Relaxed structures from a DFT study of CH2NH2 adsorbed on Si-terminated NbSi2(10-12)

They can include metastable forms and reference structures, such as a clean host or a free molecule. Learned potentials proposed many of the starting structures, and made any amorphous part.

A slab (CH4NNb27Si60), relaxed in rev-vdW-DF2 with the first 45 atoms held:
93
Lattice="14.3393 0 0 -4.658 10.7008 0 0 0 22.5" pbc="T T F"
Si 10.837 1.617 6
Si 6.56 2.243 6.037
Si -0.275 5.184 6
Si 9.787 5.81 6.037
Si 2.952 8.751 6
Si -1.325 9.377 6.037
Si 13.782 0.504 6.487
Si 2.67 4.071 6.487
Si 5.897 7.638 6.487
Nb 8.364 0.541 6.881
Si 4.105 1.081 6.863
Nb 11.592 4.108 6.881
Si 7.332 4.648 6.863
Nb 0.479 7.674 6.881
Si 10.559 8.215 6.863
Nb 0.284 2.986 7.313
Nb 3.511 6.553 7.313
Nb 6.738 10.12 7.313
Nb 1.702 0.082 7.744
Nb 4.929 3.648 7.744
Nb 8.156 7.215 7.744
Si 9.119 3.031 7.763
Si -1.993 6.598 7.763
Si 1.234 10.165 7.763
Si 12.238 1.901 8.138
Si 1.126 5.468 8.138
Si 4.353 9.035 8.138
Si 6.803 2.023 8.588
Si 2.526 2.649 8.626
Si 10.03 5.59 8.588
Si 5.753 6.216 8.626
Si -1.082 9.157 8.588
Si 8.981 9.783 8.626
Si 9.748 0.911 9.076
Si -1.364 4.478 9.076
Si 1.863 8.045 9.076
Nb 4.331 0.947 9.47
Si 0.071 1.487 9.451
Nb 7.558 4.514 9.47
Si 3.298 5.054 9.451
Nb 10.785 8.081 9.47
Si 6.525 8.621 9.451
Nb 10.589 3.393 9.901
Nb -0.523 6.96 9.901
Nb 2.704 10.526 9.901
Nb 12.018 0.488 10.313
Si 5.084 3.426 10.315
Nb 0.893 4.061 10.302
Si 8.324 6.997 10.34
Nb 4.117 7.628 10.309
Si -2.787 10.573 10.315
Si 8.224 2.302 10.705
Si 11.45 5.873 10.706
Si 0.336 9.432 10.703
Si 2.733 2.439 11.239
Si 12.826 3.073 11.168
Si 5.945 5.985 11.209
Si 1.724 6.637 11.176
Si 4.947 10.214 11.188
Si 9.181 9.55 11.35
Si 5.721 1.336 11.704
Si 8.928 4.899 11.71
Si -2.229 8.46 11.8
Nb 0.312 1.421 12.01
Nb 3.536 4.95 12.032
Nb 6.738 8.513 12.033
Si 10.454 1.899 12.215
Si -0.628 5.457 12.182
Si 2.579 9.036 12.204
Nb 3.388 0.214 12.378
Nb 6.581 3.766 12.393
Nb 9.787 7.292 12.49
Si 12.256 0.238 12.944
Nb 7.968 0.89 12.864
Si 1.166 3.804 12.944
Nb 11.193 4.446 12.857
Si 4.381 7.348 12.947
Nb 0.08 8.021 12.864
Si 4.192 2.636 13.202
Si 7.316 6.185 13.191
Si -3.59 9.969 13.243
Si 12.852 2.634 13.569
Si 8.921 3.298 13.6
Si 1.708 6.178 13.574
Si -2.117 6.758 13.598
Si 4.865 9.692 13.581
Si 1.036 10.428 13.585
N 9.411 8.079 14.686
H 8.436 8.402 14.679
C 10.315 9.23 14.962
H 9.475 7.346 15.403
H -3.086 8.85 15.397
H 9.877 9.952 15.671

A slab (CH4NNb27Si60), relaxed in rev-vdW-DF2 with the first 45 atoms held:
93
Lattice="14.3393 0 0 -4.658 10.7008 0 0 0 22.5" pbc="T T F"
Si 10.837 1.617 6
Si 6.56 2.243 6.037
Si -0.275 5.184 6
Si 9.787 5.81 6.037
Si 2.952 8.751 6
Si -1.325 9.377 6.037
Si 13.782 0.504 6.487
Si 2.67 4.071 6.487
Si 5.897 7.638 6.487
Nb 8.364 0.541 6.881
Si 4.105 1.081 6.863
Nb 11.592 4.108 6.881
Si 7.332 4.648 6.863
Nb 0.479 7.674 6.881
Si 10.559 8.215 6.863
Nb 0.284 2.986 7.313
Nb 3.511 6.553 7.313
Nb 6.738 10.12 7.313
Nb 1.702 0.082 7.744
Nb 4.929 3.648 7.744
Nb 8.156 7.215 7.744
Si 9.119 3.031 7.763
Si -1.993 6.598 7.763
Si 1.234 10.165 7.763
Si 12.238 1.901 8.138
Si 1.126 5.468 8.138
Si 4.353 9.035 8.138
Si 6.803 2.023 8.588
Si 2.526 2.649 8.626
Si 10.03 5.59 8.588
Si 5.753 6.216 8.626
Si -1.082 9.157 8.588
Si 8.981 9.783 8.626
Si 9.748 0.911 9.076
Si -1.364 4.478 9.076
Si 1.863 8.045 9.076
Nb 4.331 0.947 9.47
Si 0.071 1.487 9.451
Nb 7.558 4.514 9.47
Si 3.298 5.054 9.451
Nb 10.785 8.081 9.47
Si 6.525 8.621 9.451
Nb 10.589 3.393 9.901
Nb -0.523 6.96 9.901
Nb 2.704 10.526 9.901
Nb 12.002 0.492 10.316
Si 5.068 3.414 10.319
Nb 0.889 4.063 10.307
Si 8.316 7 10.322
Si -2.812 10.553 10.323
Nb 4.127 7.63 10.358
Si 8.213 2.31 10.714
Si 11.448 5.873 10.71
Si 0.31 9.444 10.711
Si 6.022 5.976 11.134
Si 2.717 2.421 11.241
Si 12.834 3.067 11.175
Si 1.746 6.669 11.218
Si 9.186 9.567 11.257
Si 4.967 10.279 11.251
Si 5.697 1.333 11.716
Si 8.951 4.904 11.662
Si -2.188 8.463 11.714
Nb 0.299 1.379 12.037
Nb 3.521 4.919 12.027
Nb 6.773 8.506 12.018
Si 10.445 1.921 12.197
Si -0.651 5.47 12.207
Si 2.497 9.059 12.179
Nb 3.339 0.205 12.406
Nb 6.56 3.789 12.403
Nb 9.8 7.34 12.416
Nb 7.947 0.95 12.917
Si 1.152 3.765 12.941
Nb 11.189 4.463 12.871
Nb 0.062 8.022 12.876
Si 12.258 0.216 12.957
Si 4.831 6.878 13.086
Si 4.172 2.619 13.213
Si 7.421 6.193 13.234
Si -3.693 9.766 13.225
Si 4.594 9.187 13.407
Si 12.828 2.618 13.566
Si 8.883 3.401 13.572
Si 1.607 6.095 13.585
Si -2.21 6.864 13.604
Si 0.984 10.446 13.61
N 8.878 0.588 15.04
H 9.788 1.065 15.06
C 4.428 9.818 15.21
H 3.503 9.381 15.618
H 8.316 0.987 15.8
H 5.265 9.58 15.885

A slab (CH4NNb27Si60), relaxed in rev-vdW-DF2 with the first 45 atoms held:
93
Lattice="14.3393 0 0 -4.658 10.7008 0 0 0 22.5" pbc="T T F"
Si 10.837 1.617 6
Si 6.56 2.243 6.037
Si -0.275 5.184 6
Si 9.787 5.81 6.037
Si 2.952 8.751 6
Si -1.325 9.377 6.037
Si 13.782 0.504 6.487
Si 2.67 4.071 6.487
Si 5.897 7.638 6.487
Nb 8.364 0.541 6.881
Si 4.105 1.081 6.863
Nb 11.592 4.108 6.881
Si 7.332 4.648 6.863
Nb 0.479 7.674 6.881
Si 10.559 8.215 6.863
Nb 0.284 2.986 7.313
Nb 3.511 6.553 7.313
Nb 6.738 10.12 7.313
Nb 1.702 0.082 7.744
Nb 4.929 3.648 7.744
Nb 8.156 7.215 7.744
Si 9.119 3.031 7.763
Si -1.993 6.598 7.763
Si 1.234 10.165 7.763
Si 12.238 1.901 8.138
Si 1.126 5.468 8.138
Si 4.353 9.035 8.138
Si 6.803 2.023 8.588
Si 2.526 2.649 8.626
Si 10.03 5.59 8.588
Si 5.753 6.216 8.626
Si -1.082 9.157 8.588
Si 8.981 9.783 8.626
Si 9.748 0.911 9.076
Si -1.364 4.478 9.076
Si 1.863 8.045 9.076
Nb 4.331 0.947 9.47
Si 0.071 1.487 9.451
Nb 7.558 4.514 9.47
Si 3.298 5.054 9.451
Nb 10.785 8.081 9.47
Si 6.525 8.621 9.451
Nb 10.589 3.393 9.901
Nb -0.523 6.96 9.901
Nb 2.704 10.526 9.901
Nb 12.003 0.493 10.306
Si 5.083 3.433 10.319
Nb 0.895 4.069 10.327
Si 8.305 6.988 10.323
Nb 4.117 7.628 10.315
Si -2.811 10.552 10.318
Si 8.223 2.305 10.71
Si 11.439 5.873 10.711
Si 0.333 9.442 10.714
Si 2.752 2.421 11.202
Si 12.843 3.079 11.195
Si 1.739 6.701 11.221
Si 9.172 9.554 11.249
Si 4.948 10.2 11.175
Si 5.955 6.001 11.258
Si 5.723 1.349 11.665
Si 8.935 4.893 11.711
Si -2.174 8.457 11.711
Nb 0.296 1.355 12.033
Nb 3.539 4.943 12.024
Nb 6.755 8.513 12.038
Si 10.461 1.905 12.209
Si -0.654 5.467 12.23
Si 2.56 9.053 12.209
Nb 3.344 0.218 12.394
Nb 6.581 3.775 12.408
Nb 9.806 7.336 12.405
Si 12.255 0.208 12.942
Nb 7.966 0.897 12.874
Si 1.268 3.581 12.949
Nb 11.193 4.454 12.871
Nb 0.072 8.078 12.931
Si 4.366 7.364 12.951
Si 4.194 2.633 13.202
Si 7.427 6.202 13.213
Si -3.687 9.754 13.204
Si 1.531 5.816 13.512
Si 12.751 2.551 13.579
Si 8.912 3.301 13.606
Si -2.229 6.87 13.603
Si 4.957 9.765 13.57
Si 0.998 10.55 13.57
N 0.917 7.839 15.123
H 1.763 8.416 15.197
C 1.28 6.401 15.319
H 0.4 5.866 15.71
H 0.267 8.175 15.841
H 2.122 6.261 16.014

A slab (CH4NNb27Si60), relaxed in rev-vdW-DF2 with the first 45 atoms held:
93
Lattice="14.3393 0 0 -4.658 10.7008 0 0 0 22.5" pbc="T T F"
Si 10.837 1.617 6
Si 6.56 2.243 6.037
Si -0.275 5.184 6
Si 9.787 5.81 6.037
Si 2.952 8.751 6
Si -1.325 9.377 6.037
Si 13.782 0.504 6.487
Si 2.67 4.071 6.487
Si 5.897 7.638 6.487
Nb 8.364 0.541 6.881
Si 4.105 1.081 6.863
Nb 11.592 4.108 6.881
Si 7.332 4.648 6.863
Nb 0.479 7.674 6.881
Si 10.559 8.215 6.863
Nb 0.284 2.986 7.313
Nb 3.511 6.553 7.313
Nb 6.738 10.12 7.313
Nb 1.702 0.082 7.744
Nb 4.929 3.648 7.744
Nb 8.156 7.215 7.744
Si 9.119 3.031 7.763
Si -1.993 6.598 7.763
Si 1.234 10.165 7.763
Si 12.238 1.901 8.138
Si 1.126 5.468 8.138
Si 4.353 9.035 8.138
Si 6.803 2.023 8.588
Si 2.526 2.649 8.626
Si 10.03 5.59 8.588
Si 5.753 6.216 8.626
Si -1.082 9.157 8.588
Si 8.981 9.783 8.626
Si 9.748 0.911 9.076
Si -1.364 4.478 9.076
Si 1.863 8.045 9.076
Nb 4.331 0.947 9.47
Si 0.071 1.487 9.451
Nb 7.558 4.514 9.47
Si 3.298 5.054 9.451
Nb 10.785 8.081 9.47
Si 6.525 8.621 9.451
Nb 10.589 3.393 9.901
Nb -0.523 6.96 9.901
Nb 2.704 10.526 9.901
Nb 12.007 0.488 10.309
Si 5.085 3.433 10.314
Nb 0.893 4.067 10.317
Si 8.308 6.99 10.317
Nb 4.117 7.626 10.308
Si -2.803 10.551 10.318
Si 8.219 2.307 10.705
Si 11.449 5.854 10.698
Si 0.331 9.446 10.726
Si 12.841 3.06 11.184
Si 1.72 6.633 11.169
Si 9.189 9.568 11.246
Si 4.954 10.194 11.172
Si 2.718 2.442 11.256
Si 5.953 6.002 11.254
Si 5.717 1.344 11.679
Si 8.92 4.893 11.699
Si -2.154 8.446 11.769
Nb 0.314 1.382 12.034
Nb 3.54 4.952 12.03
Nb 6.771 8.513 12.033
Si 10.457 1.871 12.206
Si -0.672 5.499 12.236
Si 2.564 9.035 12.199
Nb 3.35 0.222 12.39
Nb 6.575 3.774 12.4
Nb 9.793 7.337 12.4
Nb 11.164 4.401 12.815
Nb 7.966 0.879 12.85
Si 4.387 7.367 12.939
Nb 0.124 8.053 12.922
Si 12.285 0.198 12.952
Si 1.144 3.792 12.959
Si 4.209 2.639 13.192
Si 7.437 6.205 13.205
Si -3.708 9.792 13.218
Si 1.758 6.175 13.549
Si 12.758 2.547 13.573
Si 8.905 3.283 13.584
Si -2.332 6.698 13.638
Si 4.935 9.741 13.569
Si 1.04 10.519 13.581
N -0.65 8.257 15.122
H -1.184 9.133 15.152
C -1.557 7.104 15.352
H -0.947 6.227 15.622
H 0.088 8.336 15.831
H -2.288 7.284 16.157
